Relaxed structures from a DFT study of N at the coincidence interface of Ir(111) with Si-terminated 3C-SiC(111)

They can include metastable forms and reference structures, such as a clean host or a free molecule. Learned potentials proposed many of the starting structures, and made any amorphous part.

A periodic cell (C36Ir72NSi36), relaxed in r2SCAN with the first 30 atoms held:
145
Lattice="8.1561 4.7089 0 -8.1561 4.7089 0 0 0 23.4848" pbc="T T T"
Si -2.705 1.571 20.454
Si -0.006 3.128 20.454
Si -2.704 4.687 20.454
Si 2.733 4.686 20.454
Si -5.423 6.28 20.454
Si 0.014 6.28 20.454
Si -2.725 7.837 20.454
Si 2.712 7.837 20.454
Si 0.015 9.395 20.454
C -1.805 3.129 20.968
C 3.632 3.129 20.968
C 0.914 7.838 20.968
C 0.914 1.559 21.086
C -4.524 4.698 21.055
C 0.914 4.698 21.055
C 6.351 4.698 21.055
C -1.805 6.268 21.086
C 3.632 6.268 21.086
Ir -0.452 0.756 23.014
Ir -4.537 3.143 23.014
Ir 0.901 3.143 23.014
Ir -5.864 5.487 23.014
Ir -3.17 5.465 23.014
Ir -0.427 5.487 23.014
Ir 2.267 5.465 23.014
Ir 5.011 5.487 23.014
Ir -1.818 7.852 23.014
Ir -1.805 3.129 23.057
Ir 3.632 3.129 23.057
Ir 0.914 7.838 23.057
Ir -3.179 2.334 1.737
Ir -0.443 2.342 1.739
Ir 2.259 2.334 1.737
Ir -7.257 4.711 1.737
Ir -4.535 4.695 1.675
Ir -1.82 4.71 1.738
Ir 0.906 4.697 1.673
Ir 3.618 4.71 1.739
Ir 6.342 4.699 1.674
Ir -3.161 7.05 1.739
Ir -0.461 7.044 1.737
Ir 2.276 7.05 1.74
Ir -1.819 1.555 3.928
Ir -5.897 3.917 3.926
Ir -3.183 3.914 3.925
Ir -0.46 3.919 3.925
Ir 2.253 3.914 3.928
Ir 4.978 3.914 3.925
Ir -4.537 6.264 3.927
Ir 0.898 6.266 3.925
Ir -0.466 8.622 3.925
Ir 0.897 1.56 3.952
Ir -1.821 6.268 3.96
Ir 3.615 6.267 3.955
Ir -0.472 0.781 6.141
Ir -4.536 3.13 6.141
Ir 0.898 3.129 6.143
Ir -5.912 5.476 6.142
Ir -3.195 5.486 6.146
Ir 2.238 5.493 6.144
Ir 4.966 5.472 6.14
Ir -1.818 7.838 6.148
Ir -1.827 3.126 6.172
Ir 3.607 3.131 6.173
Ir -0.469 5.476 6.15
Ir 0.894 7.838 6.175
Ir -3.199 2.335 8.346
Ir -4.559 4.702 8.347
Ir 3.596 4.708 8.347
Ir -0.475 2.341 8.364
Ir 2.233 2.349 8.359
Ir -7.27 4.699 8.363
Ir -1.822 4.711 8.373
Ir 0.882 4.699 8.361
Ir 6.332 4.698 8.351
Ir -3.194 7.041 8.361
Ir 2.242 7.047 8.361
Ir -0.491 7.052 8.387
Ir -3.197 3.926 10.533
Ir 4.961 3.903 10.532
Ir 3.596 6.268 10.535
Ir -1.887 1.559 10.591
Ir 0.869 1.559 10.55
Ir -5.892 3.871 10.595
Ir -0.446 3.872 10.594
Ir 2.263 3.957 10.598
Ir -4.632 6.265 10.567
Ir -1.854 6.266 10.6
Ir 0.84 6.266 10.609
Ir -0.45 8.664 10.594
Si -2.94 4.492 12.749
N -2.266 6.275 12.676
Si 5.217 3.341 12.75
Si -2.621 1.558 12.866
Si -5.446 3.21 12.868
Si -0.022 3.218 12.867
Si 2.706 4.62 12.869
Si -5.391 6.268 12.857
Si 0.385 6.265 12.911
Si -0.026 9.321 12.866
C 0.889 1.56 13.417
C 3.651 6.269 13.414
C 3.6 3.118 13.608
C -1.812 3.183 13.584
C 6.344 4.646 13.59
C -4.555 4.712 13.613
C 0.993 4.653 13.639
C -1.323 6.27 13.647
C 0.993 7.884 13.632
Si 0.923 1.56 15.39
Si -1.795 3.142 15.448
Si 3.652 6.269 15.39
Si 3.653 3.126 15.456
Si -4.503 4.703 15.461
Si 0.958 4.684 15.484
Si 6.361 4.686 15.453
Si -1.727 6.27 15.517
Si 0.958 7.853 15.478
C -0.885 1.562 16.034
C -3.604 3.125 16.049
C 4.547 4.701 16.049
C -3.569 6.271 16.045
C 1.844 3.105 16.066
C -6.316 4.721 16.066
C -0.86 4.684 16.09
C 1.854 6.271 16.061
C -0.854 7.852 16.09
Si -0.886 1.561 17.934
Si -3.608 3.123 17.941
Si 1.834 3.116 17.95
Si -6.324 4.71 17.949
Si 4.545 4.703 17.941
Si -3.594 6.27 17.947
Si 1.843 6.27 17.948
Si -0.881 4.691 17.968
Si -0.878 7.844 17.968
C -5.41 3.132 18.555
C 0.031 3.121 18.56
C -8.14 4.716 18.56
C -2.703 4.704 18.555
C 2.732 4.704 18.555
C -5.414 6.26 18.558
C 0.018 6.26 18.561
C 5.45 6.26 18.55
C -2.688 7.841 18.555

A periodic cell (C36Ir71NSi36), relaxed in r2SCAN with the first 30 atoms held:
144
Lattice="8.1561 4.7089 0 -8.1561 4.7089 0 0 0 23.4848" pbc="T T T"
Si -2.705 1.571 20.454
Si -0.006 3.128 20.454
Si -2.704 4.687 20.454
Si 2.733 4.686 20.454
Si -5.423 6.28 20.454
Si 0.014 6.28 20.454
Si -2.725 7.837 20.454
Si 2.712 7.837 20.454
Si 0.015 9.395 20.454
C -1.805 3.129 20.968
C 3.632 3.129 20.968
C 0.914 7.838 20.968
C 0.914 1.559 21.086
C -4.524 4.698 21.055
C 0.914 4.698 21.055
C 6.351 4.698 21.055
C -1.805 6.268 21.086
C 3.632 6.268 21.086
Ir -0.452 0.756 23.014
Ir -4.537 3.143 23.014
Ir 0.901 3.143 23.014
Ir -5.864 5.487 23.014
Ir -3.17 5.465 23.014
Ir -0.427 5.487 23.014
Ir 2.267 5.465 23.014
Ir 5.011 5.487 23.014
Ir -1.818 7.852 23.014
Ir -1.805 3.129 23.057
Ir 3.632 3.129 23.057
Ir 0.914 7.838 23.057
Ir -3.184 2.335 1.74
Ir -0.448 2.342 1.747
Ir 2.255 2.335 1.742
Ir -7.259 4.71 1.741
Ir -4.535 4.698 1.677
Ir -1.821 4.709 1.742
Ir 0.902 4.698 1.678
Ir 3.617 4.71 1.743
Ir 6.34 4.697 1.675
Ir -3.164 7.05 1.743
Ir -0.464 7.044 1.741
Ir 2.273 7.048 1.741
Ir -1.826 1.558 3.93
Ir -5.9 3.918 3.928
Ir -3.188 3.914 3.931
Ir -0.463 3.918 3.935
Ir 2.25 3.915 3.931
Ir 4.972 3.913 3.931
Ir -4.537 6.264 3.944
Ir 0.895 6.266 3.933
Ir -0.471 8.628 3.936
Ir 0.896 1.56 3.959
Ir -1.825 6.266 3.965
Ir 3.606 6.265 3.969
Ir -0.478 0.773 6.146
Ir -4.535 3.133 6.149
Ir 4.975 5.478 6.143
Ir -1.831 3.131 6.188
Ir 0.892 3.137 6.155
Ir 3.608 3.134 6.196
Ir -5.917 5.474 6.155
Ir -3.191 5.484 6.17
Ir -0.476 5.472 6.164
Ir 2.246 5.486 6.158
Ir -1.824 7.833 6.15
Ir 0.89 7.817 6.161
Ir -7.281 4.685 8.337
Ir -0.483 2.349 8.354
Ir 2.218 2.349 8.361
Ir -3.199 2.36 8.389
Ir -4.569 4.709 8.366
Ir -1.817 4.691 8.419
Ir 0.86 4.708 8.37
Ir 3.586 4.708 8.388
Ir 6.314 4.69 8.351
Ir -3.205 7.046 8.389
Ir -0.501 7.047 8.395
Ir 2.248 7.043 8.365
Ir 0.8 1.552 10.505
Ir -1.932 1.541 10.562
Ir -5.909 3.891 10.598
Ir 4.967 3.885 10.596
Ir -3.183 3.958 10.571
Ir 2.239 4.003 10.647
Ir -4.612 6.26 10.602
Ir -1.855 6.279 10.583
Ir 0.802 6.313 10.58
Ir 3.578 6.274 10.564
Ir -0.443 8.697 10.597
N 0.622 3.226 11.379
Si -2.705 4.646 12.846
Si -2.592 1.567 12.862
Si -5.43 3.206 12.882
Si 5.436 3.215 12.877
Si 2.728 4.664 12.919
Si -5.313 6.257 12.919
Si 0.107 6.275 12.883
Si 0.01 9.358 12.907
Si 0.109 3.16 13.051
C -1.777 6.282 13.4
C 3.678 6.288 13.424
C 0.982 1.529 13.539
C -1.72 3.144 13.537
C 3.664 3.14 13.596
C -4.469 4.692 13.598
C 0.955 4.728 13.636
C 6.384 4.712 13.594
C 0.948 7.84 13.592
Si 0.959 1.539 15.445
Si -1.762 3.134 15.431
Si -1.781 6.274 15.387
Si 3.665 6.276 15.397
Si 3.658 3.135 15.456
Si -4.487 4.696 15.455
Si 0.948 4.717 15.482
Si 6.378 4.705 15.453
Si 0.945 7.84 15.453
C -3.577 3.122 16.041
C -0.88 4.712 16.048
C -3.583 6.274 16.048
C -0.876 7.833 16.045
C -0.864 1.565 16.057
C 1.847 3.127 16.069
C -6.301 4.69 16.075
C 4.559 4.71 16.052
C 1.862 6.281 16.063
Si -0.879 1.563 17.942
Si -3.595 3.123 17.938
Si 1.837 3.127 17.95
Si -0.889 4.705 17.94
Si 4.551 4.705 17.941
Si -3.595 6.272 17.939
Si 1.847 6.274 17.948
Si -0.885 7.833 17.937
Si -6.317 4.697 17.952
C -5.398 3.129 18.56
C 0.03 3.133 18.556
C -8.139 4.706 18.554
C -2.703 4.708 18.553
C 2.736 4.709 18.559
C -5.418 6.26 18.558
C 0.019 6.262 18.553
C 5.456 6.26 18.556
C -2.688 7.84 18.553

A slab (C36Ir72NSi36, net moment 5.7 μB), relaxed in r2SCAN with the first 30 atoms held:
145
Lattice="8.1561 4.7089 0 -8.1561 4.7089 0 0 0 34.1" pbc="T T F"
Si -2.704 1.57 14.015
Si -0.006 3.127 14.015
Si -2.704 4.686 14.015
Si 2.734 4.686 14.015
Si -5.423 6.279 14.015
Si 0.014 6.279 14.015
Si -2.725 7.836 14.015
Si 2.713 7.836 14.015
Si 0.015 9.395 14.015
C -1.805 3.128 14.529
C 3.633 3.128 14.529
C 0.914 7.837 14.529
C 0.914 1.558 14.646
C -4.523 4.697 14.616
C 0.914 4.697 14.616
C 6.351 4.697 14.616
C -1.805 6.267 14.646
C 3.633 6.267 14.646
Ir -0.451 0.755 16.574
Ir -4.536 3.142 16.574
Ir -1.805 3.128 16.617
Ir 0.901 3.142 16.574
Ir 3.633 3.128 16.617
Ir -5.864 5.487 16.574
Ir -3.17 5.464 16.574
Ir -0.426 5.486 16.574
Ir 2.267 5.464 16.574
Ir 5.011 5.486 16.574
Ir 0.914 7.837 16.617
Ir -1.818 7.851 16.574
N -0.9 7.836 5.476
Si -0.019 3.128 6.434
Si 2.739 4.721 6.434
Si -5.417 6.243 6.434
Si -2.712 4.697 6.545
Si 5.443 6.268 6.545
Si -0.125 6.496 6.507
Si -2.447 7.837 6.508
Si 2.729 7.837 6.545
Si -0.125 9.177 6.507
C 0.873 1.489 6.924
C 3.713 3.128 6.921
C 0.873 4.767 6.923
C -1.805 3.128 7.09
C -4.524 4.698 7.094
C 3.632 6.266 7.094
C 6.32 4.752 7.216
C -1.837 6.213 7.217
C 0.977 7.837 7.212
Si 0.899 1.533 8.912
Si 3.661 3.128 8.908
Si 0.899 4.723 8.912
Si -1.8 3.128 8.996
Si -4.526 4.702 9
Si 3.63 6.262 9.001
Si 6.342 4.713 9.062
Si -1.814 6.252 9.063
Si 0.931 7.837 9.058
C 1.822 3.128 9.483
C -0.889 1.568 9.607
C -3.615 3.128 9.598
C -6.336 4.709 9.607
C -0.888 4.687 9.607
C 4.525 4.688 9.607
C -3.632 6.276 9.607
C 1.819 6.255 9.607
C -0.896 7.837 9.638
Si -0.89 1.565 11.503
Si -3.616 3.128 11.5
Si 1.822 3.128 11.453
Si -6.338 4.707 11.504
Si -0.889 4.691 11.504
Si 4.529 4.689 11.504
Si -3.628 6.275 11.504
Si 1.818 6.257 11.504
Si -0.897 7.837 11.523
C 0.028 3.127 12.099
C -8.151 4.711 12.112
C -2.714 4.709 12.1
C 2.717 4.698 12.098
C -5.441 6.269 12.098
C 0.003 6.256 12.112
C 5.44 6.257 12.1
C -2.704 7.836 12.112
C 2.734 7.836 12.1
Ir -4.527 4.695 18.726
Ir 0.911 4.696 18.726
Ir 6.348 4.696 18.726
Ir -3.174 2.333 18.791
Ir -0.434 2.338 18.792
Ir 2.263 2.333 18.791
Ir -7.248 4.709 18.792
Ir -1.811 4.71 18.791
Ir 3.626 4.71 18.792
Ir -3.153 7.047 18.792
Ir -0.456 7.042 18.791
Ir 2.285 7.047 18.792
Ir -1.805 1.557 20.984
Ir 0.914 1.557 21.019
Ir -5.88 3.913 20.984
Ir -3.165 3.913 20.985
Ir -0.443 3.913 20.984
Ir 2.273 3.913 20.985
Ir 4.994 3.913 20.984
Ir -4.524 6.266 20.984
Ir -1.805 6.266 21.019
Ir 0.914 6.266 20.984
Ir 3.633 6.266 21.019
Ir -0.446 8.622 20.985
Ir -0.447 0.774 23.223
Ir -4.521 3.127 23.223
Ir -1.804 3.127 23.226
Ir 0.916 3.127 23.223
Ir 3.633 3.127 23.227
Ir -5.883 5.48 23.223
Ir -3.166 5.483 23.223
Ir -0.445 5.48 23.223
Ir 2.272 5.482 23.223
Ir 4.992 5.48 23.223
Ir -1.802 7.836 23.223
Ir 0.914 7.836 23.227
Ir -3.163 2.342 25.433
Ir -0.445 2.342 25.433
Ir 2.275 2.342 25.433
Ir -7.242 4.696 25.433
Ir -4.523 4.697 25.428
Ir -1.804 4.697 25.433
Ir 0.915 4.697 25.428
Ir 3.633 4.696 25.433
Ir 6.352 4.697 25.428
Ir -3.163 7.051 25.433
Ir -0.444 7.051 25.433
Ir 2.274 7.051 25.433
Ir -1.805 1.557 27.602
Ir 0.915 1.558 27.604
Ir -5.88 3.912 27.602
Ir -3.163 3.913 27.602
Ir -0.443 3.912 27.602
Ir 2.274 3.913 27.602
Ir 4.994 3.912 27.602
Ir -4.524 6.266 27.603
Ir -1.804 6.267 27.604
Ir 0.914 6.266 27.603
Ir 3.634 6.267 27.604
Ir -0.445 8.622 27.602

A slab (C36Ir72NSi36, net moment 8.7 μB), relaxed in r2SCAN with the first 30 atoms held:
145
Lattice="8.1561 4.7089 0 -8.1561 4.7089 0 0 0 34.1" pbc="T T F"
Si -2.704 1.57 14.015
Si -0.006 3.127 14.015
Si -2.704 4.686 14.015
Si 2.734 4.686 14.015
Si -5.423 6.279 14.015
Si 0.014 6.279 14.015
Si -2.725 7.836 14.015
Si 2.713 7.836 14.015
Si 0.015 9.395 14.015
C -1.805 3.128 14.529
C 3.633 3.128 14.529
C 0.914 7.837 14.529
C 0.914 1.558 14.646
C -4.523 4.697 14.616
C 0.914 4.697 14.616
C 6.351 4.697 14.616
C -1.805 6.267 14.646
C 3.633 6.267 14.646
Ir -0.451 0.755 16.574
Ir -4.536 3.142 16.574
Ir -1.805 3.128 16.617
Ir 0.901 3.142 16.574
Ir 3.633 3.128 16.617
Ir -5.864 5.487 16.574
Ir -3.17 5.464 16.574
Ir -0.426 5.486 16.574
Ir 2.267 5.464 16.574
Ir 5.011 5.486 16.574
Ir 0.914 7.837 16.617
Ir -1.818 7.851 16.574
Si 0.008 3.128 6.496
Si -2.711 4.698 6.496
Si 2.726 4.698 6.496
Si -5.43 6.267 6.496
Si 0.007 6.267 6.496
Si 5.444 6.267 6.496
Si -2.711 7.837 6.496
Si 2.727 7.837 6.496
Si 0.007 9.407 6.496
C 0.914 1.558 7.087
C -1.805 3.128 7.083
C 3.632 3.128 7.083
C -4.524 4.698 7.087
C 0.914 4.698 7.087
C 6.351 4.698 7.087
C -1.805 6.267 7.087
C 3.632 6.267 7.087
C 0.914 7.837 7.083
Si 0.914 1.558 8.994
Si -1.805 3.128 8.99
Si 3.632 3.128 8.99
Si -4.524 4.698 8.994
Si 0.914 4.698 8.994
Si 6.351 4.698 8.994
Si -1.805 6.267 8.994
Si 3.632 6.267 8.994
Si 0.914 7.837 8.99
C -0.9 1.561 9.598
C -3.615 3.128 9.598
C 1.823 3.128 9.598
C -6.337 4.695 9.598
C -0.9 4.695 9.598
C 4.538 4.695 9.598
C -3.619 6.27 9.598
C 1.818 6.27 9.598
C -0.896 7.837 9.598
Si -0.9 1.56 11.5
Si -3.615 3.128 11.5
Si 1.822 3.128 11.5
Si -6.337 4.696 11.5
Si -0.9 4.696 11.5
Si 4.538 4.696 11.5
Si -3.619 6.269 11.5
Si 1.819 6.269 11.5
Si -0.897 7.837 11.5
C 0.018 3.127 12.104
C -8.153 4.707 12.104
C -2.715 4.707 12.104
C 2.722 4.707 12.104
C -5.436 6.259 12.104
C 0.001 6.259 12.104
C 5.439 6.259 12.104
C -2.701 7.836 12.104
C 2.736 7.836 12.104
Ir -4.526 4.696 18.72
Ir 0.912 4.696 18.727
Ir 6.349 4.696 18.727
Ir -3.173 2.332 18.793
Ir -0.433 2.338 18.789
Ir 2.264 2.334 18.793
Ir -7.249 4.708 18.794
Ir -1.809 4.709 18.794
Ir 3.627 4.71 18.788
Ir -3.153 7.048 18.794
Ir -0.455 7.042 18.788
Ir 2.283 7.046 18.794
Ir -1.804 1.556 20.985
Ir 0.916 1.556 21.018
Ir -5.879 3.914 20.981
Ir -3.166 3.914 20.982
Ir -0.443 3.911 20.984
Ir 2.273 3.913 20.985
Ir 4.993 3.914 20.984
Ir -4.524 6.264 20.982
Ir -1.806 6.265 21.018
Ir 0.913 6.265 20.985
Ir 3.633 6.268 21.018
Ir -0.447 8.621 20.985
Ir -0.45 0.772 23.224
Ir -4.521 3.121 23.218
Ir -1.803 3.126 23.229
Ir 0.916 3.131 23.223
Ir 3.633 3.128 23.229
Ir -5.888 5.483 23.218
Ir -3.159 5.486 23.218
Ir -0.442 5.479 23.223
Ir 2.269 5.481 23.224
Ir 4.996 5.477 23.223
Ir -1.801 7.84 23.223
Ir 0.913 7.835 23.229
Ir -0.451 2.347 25.418
Ir 2.278 2.328 25.441
Ir -3.173 2.352 25.441
Ir -7.226 4.702 25.442
Ir -4.523 4.696 25.373
Ir -1.818 4.702 25.442
Ir 0.914 4.696 25.429
Ir 3.634 4.688 25.418
Ir 6.351 4.696 25.429
Ir -3.166 7.036 25.442
Ir -0.436 7.056 25.416
Ir 2.287 7.061 25.442
Ir -1.805 1.555 27.606
Ir 0.863 1.587 27.596
Ir -0.442 3.914 27.607
Ir 2.272 3.913 27.606
Ir 4.997 3.912 27.607
Ir 3.634 6.206 27.596
Ir -1.753 6.296 27.595
Ir 0.915 6.265 27.607
Ir -0.445 8.622 27.606
Ir -5.933 3.882 27.673
Ir -3.109 3.88 27.675
Ir -4.524 6.329 27.675
N -4.519 4.699 28.73

A slab (C36Ir72Si36, net moment 2.8 μB), relaxed in r2SCAN with the first 30 atoms held:
144
Lattice="8.1561 4.7089 0 -8.1561 4.7089 0 0 0 34.1" pbc="T T F"
Si -2.704 1.57 14.015
Si -0.006 3.127 14.015
Si -2.704 4.686 14.015
Si 2.734 4.686 14.015
Si -5.423 6.279 14.015
Si 0.014 6.279 14.015
Si -2.725 7.836 14.015
Si 2.713 7.836 14.015
Si 0.015 9.395 14.015
C -1.805 3.128 14.529
C 3.633 3.128 14.529
C 0.914 7.837 14.529
C 0.914 1.558 14.646
C -4.523 4.697 14.616
C 0.914 4.697 14.616
C 6.351 4.697 14.616
C -1.805 6.267 14.646
C 3.633 6.267 14.646
Ir -0.451 0.755 16.574
Ir -4.536 3.142 16.574
Ir -1.805 3.128 16.617
Ir 0.901 3.142 16.574
Ir 3.633 3.128 16.617
Ir -5.864 5.487 16.574
Ir -3.17 5.464 16.574
Ir -0.426 5.486 16.574
Ir 2.267 5.464 16.574
Ir 5.011 5.486 16.574
Ir 0.914 7.837 16.617
Ir -1.818 7.851 16.574
Si 0.008 3.127 6.501
Si -2.712 4.698 6.5
Si 2.726 4.698 6.5
Si -5.43 6.266 6.501
Si 0.007 6.266 6.499
Si 5.444 6.266 6.5
Si -2.711 7.836 6.499
Si 2.727 7.836 6.5
Si 0.007 9.407 6.5
C 0.913 1.558 7.088
C -1.805 3.127 7.083
C 3.632 3.127 7.083
C -4.524 4.697 7.087
C 0.914 4.697 7.087
C 6.351 4.697 7.087
C -1.806 6.266 7.087
C 3.632 6.266 7.088
C 0.913 7.837 7.083
Si 0.913 1.557 8.994
Si -1.805 3.128 8.989
Si 3.632 3.128 8.989
Si -4.523 4.697 8.993
Si 0.914 4.697 8.993
Si 6.351 4.697 8.993
Si -1.805 6.266 8.994
Si 3.632 6.266 8.994
Si 0.913 7.837 8.989
C -0.901 1.56 9.599
C -3.615 3.127 9.599
C 1.823 3.127 9.599
C -6.337 4.694 9.599
C -0.9 4.694 9.599
C 4.538 4.694 9.599
C -3.619 6.269 9.599
C 1.818 6.269 9.599
C -0.896 7.836 9.599
Si -0.9 1.559 11.5
Si -3.615 3.128 11.5
Si 1.822 3.128 11.5
Si -6.337 4.695 11.5
Si -0.9 4.696 11.5
Si 4.538 4.695 11.5
Si -3.619 6.268 11.499
Si 1.819 6.268 11.5
Si -0.897 7.837 11.5
C 0.018 3.126 12.106
C -8.153 4.707 12.106
C -2.715 4.707 12.106
C 2.722 4.707 12.106
C -5.436 6.259 12.106
C 0.001 6.259 12.106
C 5.439 6.259 12.106
C -2.701 7.835 12.106
C 2.736 7.835 12.106
Ir -4.525 4.693 18.726
Ir 0.913 4.693 18.726
Ir 6.35 4.693 18.726
Ir -3.172 2.329 18.791
Ir -0.432 2.334 18.792
Ir 2.266 2.33 18.791
Ir -7.246 4.706 18.792
Ir -1.809 4.706 18.791
Ir 3.629 4.706 18.792
Ir -3.15 7.043 18.792
Ir -0.453 7.039 18.791
Ir 2.287 7.043 18.791
Ir -1.8 1.55 20.984
Ir 0.918 1.551 21.019
Ir -5.876 3.907 20.983
Ir -3.16 3.907 20.985
Ir -0.438 3.907 20.983
Ir 2.277 3.907 20.985
Ir 4.999 3.907 20.983
Ir -4.519 6.259 20.984
Ir -1.8 6.26 21.019
Ir 0.918 6.259 20.984
Ir 3.637 6.26 21.019
Ir -0.442 8.616 20.985
Ir -0.441 0.764 23.223
Ir -4.515 3.118 23.223
Ir -1.798 3.118 23.227
Ir 0.923 3.118 23.223
Ir 3.639 3.118 23.227
Ir -5.877 5.471 23.223
Ir -3.16 5.473 23.223
Ir -0.439 5.471 23.223
Ir 2.278 5.473 23.223
Ir 4.998 5.471 23.223
Ir -1.796 7.827 23.223
Ir 0.921 7.827 23.227
Ir -3.156 2.331 25.433
Ir -0.438 2.332 25.433
Ir 2.282 2.331 25.433
Ir -7.235 4.686 25.433
Ir -4.516 4.686 25.428
Ir -1.797 4.686 25.433
Ir 0.922 4.686 25.427
Ir 3.64 4.686 25.433
Ir 6.359 4.686 25.427
Ir -3.156 7.041 25.433
Ir -0.437 7.04 25.433
Ir 2.281 7.04 25.433
Ir -1.797 1.545 27.603
Ir 0.922 1.546 27.603
Ir -5.873 3.901 27.602
Ir -3.156 3.901 27.602
Ir -0.436 3.901 27.602
Ir 2.281 3.902 27.602
Ir 5.002 3.901 27.602
Ir -4.516 6.254 27.603
Ir -1.796 6.255 27.603
Ir 0.921 6.254 27.603
Ir 3.641 6.255 27.604
Ir -0.438 8.611 27.602
